Relaxed crystal structures

V5Cr3 (P4/mmm), relaxed in r2SCAN:
{"group": "P4/mmm", "cell": {"a": 2.926, "c": 11.807}, "sites": [["V", "1a", 0, 0, 0], ["V", "2g", 0, 0, 0.2452], ["V", "2h", 0.5, 0.5, 0.3784], ["Cr", "1b", 0, 0, 0.5], ["Cr", "2h", 0.5, 0.5, 0.1249]]}

MnCo7 (P-6m2), relaxed in r2SCAN:
{"group": "P-6m2", "cell": {"a": 4.968, "c": 4.154}, "sites": [["Mn", "1a", 0, 0, 0], ["Co", "3j", 0.5, 0.5, 0], ["Co", "1f", "2/3", "1/3", 0.5], ["Co", "3k", 0.1682, 0.8318, 0.5]]}
